Relaxed structures from a DFT study of Mo(CH2CCH2)Cp(CO)2 adsorbed on Mo(321)

They can include metastable forms and reference structures, such as a clean host or a free molecule. Learned potentials proposed many of the starting structures, and made any amorphous part.

A slab (C10H9Mo100O2), relaxed in rev-vdW-DF2 with the first 45 atoms held:
121
Lattice="13.6343 0 0 -5.9991 12.2436 0 0 0 25" pbc="T T F"
Mo 0 0 6
Mo 2.363 1.36 6
Mo 4.727 2.721 6
Mo 7.09 4.081 6
Mo 9.453 5.442 6
Mo -1.818 6.802 6
Mo 0.545 8.162 6
Mo 2.909 9.523 6
Mo 5.272 10.883 6
Mo 9.271 0.291 6.841
Mo 11.635 1.652 6.841
Mo 0.364 3.012 6.841
Mo 2.727 4.373 6.841
Mo 5.09 5.733 6.841
Mo 7.453 7.093 6.841
Mo -3.818 8.454 6.841
Mo -1.454 9.814 6.841
Mo 0.909 11.175 6.841
Mo 4.908 0.583 7.683
Mo 7.272 1.943 7.683
Mo 9.635 3.304 7.683
Mo -1.636 4.664 7.683
Mo 0.727 6.025 7.683
Mo 3.09 7.385 7.683
Mo 5.454 8.745 7.683
Mo 7.817 10.106 7.683
Mo -3.454 11.466 7.683
Mo 0.545 0.875 8.525
Mo 2.909 2.235 8.525
Mo 5.272 3.595 8.525
Mo 7.635 4.956 8.525
Mo 9.998 6.316 8.525
Mo -1.272 7.677 8.525
Mo 1.091 9.037 8.525
Mo 3.454 10.397 8.525
Mo 5.817 11.758 8.525
Mo 9.817 1.166 9.366
Mo 12.18 2.526 9.366
Mo 0.909 3.887 9.366
Mo 3.272 5.247 9.366
Mo 5.636 6.608 9.366
Mo 7.999 7.968 9.366
Mo -3.272 9.328 9.366
Mo -0.909 10.689 9.366
Mo 1.454 12.049 9.366
Mo 3.093 0.107 10.207
Mo 5.464 1.47 10.198
Mo 7.824 2.836 10.206
Mo 10.194 4.191 10.217
Mo -1.074 5.55 10.224
Mo 1.279 6.926 10.226
Mo 3.628 8.275 10.232
Mo 6.011 9.636 10.214
Mo -5.259 10.986 10.221
Mo -3.067 7.198 11.02
Mo 12.402 0.416 11.072
Mo 1.121 1.77 11.059
Mo 3.488 3.141 11.053
Mo 5.844 4.511 11.057
Mo 8.202 5.858 11.058
Mo -0.723 8.572 11.116
Mo 1.633 9.942 11.108
Mo 4.033 11.303 11.062
Mo 8.023 0.718 11.905
Mo 10.379 2.051 11.896
Mo -0.879 3.42 11.916
Mo 1.496 4.771 11.878
Mo 3.836 6.159 11.915
Mo 6.209 7.527 11.902
Mo 8.581 8.851 11.913
Mo -2.686 10.246 11.92
Mo -0.349 11.615 11.899
Mo 3.643 1.056 12.727
Mo 8.358 3.712 12.748
Mo 10.7 5.051 12.718
Mo 6.007 2.351 12.766
Mo -0.471 6.413 12.777
Mo 4.209 9.182 12.758
Mo 6.589 10.509 12.784
Mo -4.701 11.825 12.782
Mo 1.82 7.813 12.885
Mo 12.879 1.272 13.494
Mo 1.63 2.567 13.496
Mo 4.001 3.971 13.483
Mo 6.341 5.348 13.487
Mo 8.623 6.712 13.476
Mo -2.622 7.876 13.549
Mo 2.198 10.828 13.485
Mo 4.553 12.145 13.484
Mo -0.213 9.442 13.726
Mo 6.11 0.225 14.216
Mo 8.56 1.576 14.229
Mo 10.814 2.864 14.225
Mo 4.393 7.041 14.213
Mo -2.158 11.202 14.236
Mo -0.305 4.29 14.268
Mo 2.044 5.408 14.251
Mo 6.755 8.371 14.273
Mo -4.556 9.675 14.331
C -1.777 6.082 14.612
O -2.258 4.82 15.066
C 2.237 7.473 15.233
C -2.085 9.087 15.23
C 1.055 8.387 15.257
C 1.268 9.831 15.435
H 2.367 10.115 15.48
H 3.137 7.959 15.732
Mo -0.891 7.566 15.769
O -2.944 9.976 15.811
H 1.972 6.595 15.914
H 0.743 10.333 16.259
H -2.342 5.421 17.377
H 0.349 5.398 17.622
C -1.714 6.285 17.571
C -0.29 6.276 17.679
C -2.161 7.625 17.707
H -3.19 7.97 17.653
C 0.139 7.62 17.895
C -1.011 8.456 17.911
H 1.167 7.947 18.023
H -1.028 9.535 18.044

A slab (C10H9Mo100O2), relaxed in rev-vdW-DF2 with the first 45 atoms held:
121
Lattice="13.6343 0 0 -5.9991 12.2436 0 0 0 25" pbc="T T F"
Mo 0 0 6
Mo 2.363 1.36 6
Mo 4.727 2.721 6
Mo 7.09 4.081 6
Mo 9.453 5.442 6
Mo -1.818 6.802 6
Mo 0.545 8.162 6
Mo 2.909 9.523 6
Mo 5.272 10.883 6
Mo 9.271 0.291 6.841
Mo 11.635 1.652 6.841
Mo 0.364 3.012 6.841
Mo 2.727 4.373 6.841
Mo 5.09 5.733 6.841
Mo 7.453 7.093 6.841
Mo -3.818 8.454 6.841
Mo -1.454 9.814 6.841
Mo 0.909 11.175 6.841
Mo 4.908 0.583 7.683
Mo 7.272 1.943 7.683
Mo 9.635 3.304 7.683
Mo -1.636 4.664 7.683
Mo 0.727 6.025 7.683
Mo 3.09 7.385 7.683
Mo 5.454 8.745 7.683
Mo 7.817 10.106 7.683
Mo -3.454 11.466 7.683
Mo 0.545 0.875 8.525
Mo 2.909 2.235 8.525
Mo 5.272 3.595 8.525
Mo 7.635 4.956 8.525
Mo 9.998 6.316 8.525
Mo -1.272 7.677 8.525
Mo 1.091 9.037 8.525
Mo 3.454 10.397 8.525
Mo 5.817 11.758 8.525
Mo 9.817 1.166 9.366
Mo 12.18 2.526 9.366
Mo 0.909 3.887 9.366
Mo 3.272 5.247 9.366
Mo 5.636 6.608 9.366
Mo 7.999 7.968 9.366
Mo -3.272 9.328 9.366
Mo -0.909 10.689 9.366
Mo 1.454 12.049 9.366
Mo 3.085 0.12 10.219
Mo 5.45 1.464 10.2
Mo 7.819 2.825 10.17
Mo 10.194 4.192 10.183
Mo -1.073 5.565 10.207
Mo 1.287 6.916 10.22
Mo 3.648 8.274 10.235
Mo 6.005 9.63 10.235
Mo -5.276 10.995 10.226
Mo -3.043 7.232 11.046
Mo 12.379 0.422 11.077
Mo 1.106 1.772 11.066
Mo 3.48 3.128 11.072
Mo 5.841 4.514 11.078
Mo 8.201 5.881 11.06
Mo -0.68 8.589 11.083
Mo 1.679 9.942 11.084
Mo 4.033 11.301 11.091
Mo 8.021 0.694 11.885
Mo 10.381 2.06 11.922
Mo -0.891 3.436 11.897
Mo 1.471 4.777 11.903
Mo 3.851 6.143 11.901
Mo 6.191 7.511 11.934
Mo 8.565 8.867 11.92
Mo -2.718 10.22 11.908
Mo -0.351 11.583 11.909
Mo 8.396 3.708 12.647
Mo 6.029 2.31 12.685
Mo 10.772 5.102 12.727
Mo 3.581 0.978 12.752
Mo -0.488 6.434 12.777
Mo 1.888 7.775 12.798
Mo 4.192 9.182 12.801
Mo 6.532 10.493 12.806
Mo -4.758 11.851 12.77
Mo 8.739 6.702 13.444
Mo 12.867 1.259 13.499
Mo 1.501 2.635 13.479
Mo 3.969 3.857 13.535
Mo -2.535 8.049 13.483
Mo -0.202 9.464 13.497
Mo 2.174 10.852 13.507
Mo 4.543 12.175 13.517
Mo 6.415 5.193 13.652
Mo 10.845 3.05 14.245
Mo -4.52 9.68 14.243
Mo -2.271 11.002 14.232
Mo 6.162 0.287 14.266
Mo 8.418 1.616 14.319
Mo -0.39 4.265 14.257
Mo 2.02 5.554 14.288
Mo 4.384 6.874 14.312
Mo 6.725 8.22 14.265
C 4.666 2.068 14.565
C 7.955 3.7 14.789
O 4.118 0.84 15.001
O 9.143 3.44 15.463
Mo 6.058 3.232 15.642
C 5.228 5.385 15.709
H 3.177 4.563 16.031
C 3.755 5.522 16
C 5.88 6.669 16.083
H 6.987 6.653 16.127
H 3.533 6.109 16.91
H 5.448 7.206 16.946
H 5.675 0.489 17.04
H 8.176 1.532 17.122
C 5.932 1.523 17.263
C 7.248 2.074 17.3
C 5.01 2.544 17.642
H 3.929 2.44 17.69
C 7.141 3.439 17.706
H 7.967 4.138 17.802
C 5.762 3.721 17.919
H 5.354 4.675 18.237

A slab (C10H9Mo100O2), relaxed in rev-vdW-DF2 with the first 45 atoms held:
121
Lattice="13.6343 0 0 -5.9991 12.2436 0 0 0 25" pbc="T T F"
Mo 0 0 6
Mo 2.363 1.36 6
Mo 4.727 2.721 6
Mo 7.09 4.081 6
Mo 9.453 5.442 6
Mo -1.818 6.802 6
Mo 0.545 8.162 6
Mo 2.909 9.523 6
Mo 5.272 10.883 6
Mo 9.271 0.291 6.841
Mo 11.635 1.652 6.841
Mo 0.364 3.012 6.841
Mo 2.727 4.373 6.841
Mo 5.09 5.733 6.841
Mo 7.453 7.093 6.841
Mo -3.818 8.454 6.841
Mo -1.454 9.814 6.841
Mo 0.909 11.175 6.841
Mo 4.908 0.583 7.683
Mo 7.272 1.943 7.683
Mo 9.635 3.304 7.683
Mo -1.636 4.664 7.683
Mo 0.727 6.025 7.683
Mo 3.09 7.385 7.683
Mo 5.454 8.745 7.683
Mo 7.817 10.106 7.683
Mo -3.454 11.466 7.683
Mo 0.545 0.875 8.525
Mo 2.909 2.235 8.525
Mo 5.272 3.595 8.525
Mo 7.635 4.956 8.525
Mo 9.998 6.316 8.525
Mo -1.272 7.677 8.525
Mo 1.091 9.037 8.525
Mo 3.454 10.397 8.525
Mo 5.817 11.758 8.525
Mo 9.817 1.166 9.366
Mo 12.18 2.526 9.366
Mo 0.909 3.887 9.366
Mo 3.272 5.247 9.366
Mo 5.636 6.608 9.366
Mo 7.999 7.968 9.366
Mo -3.272 9.328 9.366
Mo -0.909 10.689 9.366
Mo 1.454 12.049 9.366
Mo 3.093 0.107 10.207
Mo 5.464 1.47 10.198
Mo 7.824 2.836 10.206
Mo 10.193 4.191 10.216
Mo -1.074 5.55 10.224
Mo 1.279 6.926 10.226
Mo 3.627 8.275 10.232
Mo 6.011 9.636 10.214
Mo -5.259 10.986 10.221
Mo -3.067 7.197 11.02
Mo 12.402 0.416 11.072
Mo 1.121 1.77 11.059
Mo 3.487 3.141 11.053
Mo 5.844 4.511 11.057
Mo 8.202 5.858 11.058
Mo -0.723 8.572 11.116
Mo 1.633 9.942 11.107
Mo 4.033 11.302 11.061
Mo 8.022 0.718 11.905
Mo 10.379 2.051 11.896
Mo -0.879 3.42 11.915
Mo 1.496 4.771 11.878
Mo 3.836 6.159 11.915
Mo 6.209 7.527 11.902
Mo 8.58 8.851 11.913
Mo -2.686 10.246 11.92
Mo -0.349 11.615 11.899
Mo 3.642 1.056 12.727
Mo 8.358 3.712 12.748
Mo 10.7 5.051 12.719
Mo 6.007 2.351 12.766
Mo -0.47 6.414 12.776
Mo 4.209 9.182 12.758
Mo 6.589 10.509 12.784
Mo -4.701 11.825 12.782
Mo 1.821 7.813 12.886
Mo 12.879 1.272 13.494
Mo 1.63 2.567 13.496
Mo 4.001 3.971 13.483
Mo 6.341 5.347 13.487
Mo 8.623 6.712 13.475
Mo -2.622 7.876 13.548
Mo 2.198 10.828 13.485
Mo 4.553 12.145 13.484
Mo -0.213 9.442 13.726
Mo 6.11 0.224 14.216
Mo 8.56 1.575 14.228
Mo 10.814 2.862 14.225
Mo 4.393 7.041 14.213
Mo -2.158 11.201 14.236
Mo -0.305 4.29 14.267
Mo 2.043 5.408 14.251
Mo 6.755 8.371 14.273
Mo -4.556 9.674 14.332
C -1.776 6.082 14.611
O -2.263 4.821 15.06
C 2.238 7.474 15.234
C -2.084 9.086 15.23
C 1.055 8.388 15.258
C 1.268 9.832 15.435
H 2.366 10.117 15.481
H 3.137 7.961 15.731
Mo -0.891 7.565 15.768
O -2.944 9.974 15.812
H 1.973 6.597 15.916
H 0.741 10.334 16.259
H -2.287 5.383 17.377
H 0.401 5.439 17.637
C -1.685 6.266 17.57
H -3.21 7.907 17.637
C -0.263 6.299 17.686
C -2.171 7.593 17.7
C 0.126 7.655 17.899
C -1.048 8.458 17.906
H 1.144 8.013 18.032
H -1.097 9.536 18.035

A slab (C10H9Mo100O2), relaxed in rev-vdW-DF2 with the first 45 atoms held:
121
Lattice="13.6343 0 0 -5.9991 12.2436 0 0 0 25" pbc="T T F"
Mo 0 0 6
Mo 2.363 1.36 6
Mo 4.727 2.721 6
Mo 7.09 4.081 6
Mo 9.453 5.442 6
Mo -1.818 6.802 6
Mo 0.545 8.162 6
Mo 2.909 9.523 6
Mo 5.272 10.883 6
Mo 9.271 0.291 6.841
Mo 11.635 1.652 6.841
Mo 0.364 3.012 6.841
Mo 2.727 4.373 6.841
Mo 5.09 5.733 6.841
Mo 7.453 7.093 6.841
Mo -3.818 8.454 6.841
Mo -1.454 9.814 6.841
Mo 0.909 11.175 6.841
Mo 4.908 0.583 7.683
Mo 7.272 1.943 7.683
Mo 9.635 3.304 7.683
Mo -1.636 4.664 7.683
Mo 0.727 6.025 7.683
Mo 3.09 7.385 7.683
Mo 5.454 8.745 7.683
Mo 7.817 10.106 7.683
Mo -3.454 11.466 7.683
Mo 0.545 0.875 8.525
Mo 2.909 2.235 8.525
Mo 5.272 3.595 8.525
Mo 7.635 4.956 8.525
Mo 9.998 6.316 8.525
Mo -1.272 7.677 8.525
Mo 1.091 9.037 8.525
Mo 3.454 10.397 8.525
Mo 5.817 11.758 8.525
Mo 9.817 1.166 9.366
Mo 12.18 2.526 9.366
Mo 0.909 3.887 9.366
Mo 3.272 5.247 9.366
Mo 5.636 6.608 9.366
Mo 7.999 7.968 9.366
Mo -3.272 9.328 9.366
Mo -0.909 10.689 9.366
Mo 1.454 12.049 9.366
Mo 3.1 0.108 10.226
Mo 5.462 1.468 10.226
Mo 7.822 2.829 10.22
Mo 10.185 4.2 10.22
Mo -1.085 5.539 10.188
Mo 1.284 6.905 10.186
Mo 3.628 8.272 10.221
Mo 6.008 9.648 10.212
Mo -5.273 11.005 10.216
Mo -0.706 8.589 11.037
Mo 12.402 0.43 11.082
Mo 1.128 1.785 11.087
Mo 3.494 3.128 11.072
Mo 5.844 4.492 11.06
Mo 8.204 5.849 11.063
Mo -3.062 7.212 11.072
Mo 1.651 9.945 11.08
Mo 4.01 11.305 11.09
Mo 8.022 0.716 11.916
Mo 10.379 2.069 11.911
Mo -0.888 3.427 11.907
Mo 1.506 4.781 11.893
Mo 3.847 6.144 11.914
Mo 6.205 7.518 11.883
Mo 8.556 8.863 11.902
Mo -2.743 10.249 11.876
Mo -0.334 11.61 11.913
Mo -0.482 6.412 12.643
Mo 4.264 9.163 12.726
Mo 3.652 1.014 12.78
Mo 6.001 2.355 12.801
Mo 8.365 3.688 12.776
Mo 10.707 5.066 12.763
Mo 1.841 7.801 12.838
Mo 6.585 10.528 12.784
Mo -4.682 11.861 12.802
Mo 12.898 1.309 13.503
Mo 1.64 2.674 13.502
Mo 4.003 3.965 13.512
Mo 6.332 5.33 13.482
Mo 8.606 6.702 13.469
Mo -2.595 7.962 13.53
Mo -0.322 9.408 13.495
Mo 4.535 12.156 13.481
Mo 2.177 10.697 13.643
Mo 6.181 0.094 14.243
Mo 8.561 1.512 14.244
Mo 10.859 2.862 14.232
Mo 4.434 6.963 14.229
Mo -0.365 4.443 14.287
Mo 2.079 5.654 14.297
Mo 6.729 8.327 14.255
Mo -4.548 9.626 14.293
Mo -2.213 10.977 14.333
C -1.844 6.234 14.494
C 1.535 8.776 14.663
O -2.321 5.043 15.051
Mo -0.102 7.362 15.375
O 2.187 9.611 15.447
C -1.255 9.501 15.656
H -3.213 8.501 16.017
C -2.711 9.495 16.004
C -0.668 10.802 16.053
H 0.442 10.848 16.077
H 2.255 5.617 16.591
H -0.218 4.474 16.689
C 1.296 6.159 16.737
C -0.01 5.547 16.812
H -2.958 10.041 16.93
H -1.108 11.29 16.939
C 1.181 7.479 17.307
C -0.92 6.513 17.365
H 1.983 8.21 17.382
H -1.983 6.362 17.534
C -0.166 7.678 17.694
H -0.568 8.589 18.13
